Relaxed structures: F-43m AlP(110) on Cmcm Sr3Sn2O7(100)

3 cells of AlP(110) on 2 of Sr3Sn2O7(100), with [001] along [001]; the film is strained by +4.5% and −0.1% in the plane and −1.4% along its normal. The learned potential PET-MAD placed the film on the substrate, for up to three pairs of terminations. DFT then relaxed up to 6 Å on each side of the interface, with the rest of the substrate held and the rest of the film rigid, and the same atoms of each slab alone.

The strained slab of F-43m AlP(110) alone (30 Al and 30 P atoms), relaxed in r2SCAN+rVV10:
60
Lattice="5.7091 0 0 0 11.5818 0 0 0 30.72" pbc="T T F"
P 2.885 2.309 6.666
P 2.886 6.17 6.669
P 2.884 10.031 6.666
Al 4.009 0.38 7.264
Al 4.009 4.242 7.265
Al 4.009 8.102 7.265
Al 1.562 2.308 8.631
Al 1.561 6.171 8.632
Al 1.561 10.031 8.63
P 0.147 0.38 8.703
P 0.15 4.239 8.704
P 0.149 8.101 8.704
Al 4.406 0.383 10.625
P 2.978 2.314 10.592
Al 4.407 4.243 10.625
P 2.979 6.174 10.592
Al 4.407 8.104 10.625
P 2.978 10.034 10.592
P 0.146 0.381 12.506
Al 1.563 2.311 12.506
P 0.146 4.242 12.506
Al 1.563 6.172 12.506
P 0.146 8.102 12.506
Al 1.563 10.032 12.506
Al 4.418 0.381 14.41
P 3.001 2.311 14.41
Al 4.418 4.241 14.41
P 3.001 6.172 14.41
Al 4.418 8.102 14.41
P 3.001 10.033 14.41
P 0.146 0.381 16.314
Al 1.563 2.311 16.314
P 0.146 4.242 16.314
Al 1.563 6.172 16.314
P 0.146 8.102 16.314
Al 1.563 10.032 16.314
Al 4.418 0.381 18.218
P 3.001 2.311 18.218
Al 4.418 4.241 18.218
P 3.001 6.172 18.218
Al 4.418 8.102 18.218
P 3.001 10.033 18.218
P 0.127 0.383 20.131
Al 1.554 2.313 20.1
P 0.127 4.244 20.131
Al 1.554 6.174 20.1
P 0.127 8.104 20.131
Al 1.554 10.034 20.1
P 3.009 2.31 22.018
P 3.009 6.171 22.018
P 3.009 10.031 22.018
Al 4.42 0.379 22.093
Al 4.42 4.239 22.093
Al 4.42 8.1 22.093
Al 1.16 2.311 23.458
Al 1.16 6.172 23.458
Al 1.16 10.032 23.458
P 0.04 0.379 24.054
P 0.04 4.24 24.054
P 0.04 8.101 24.054
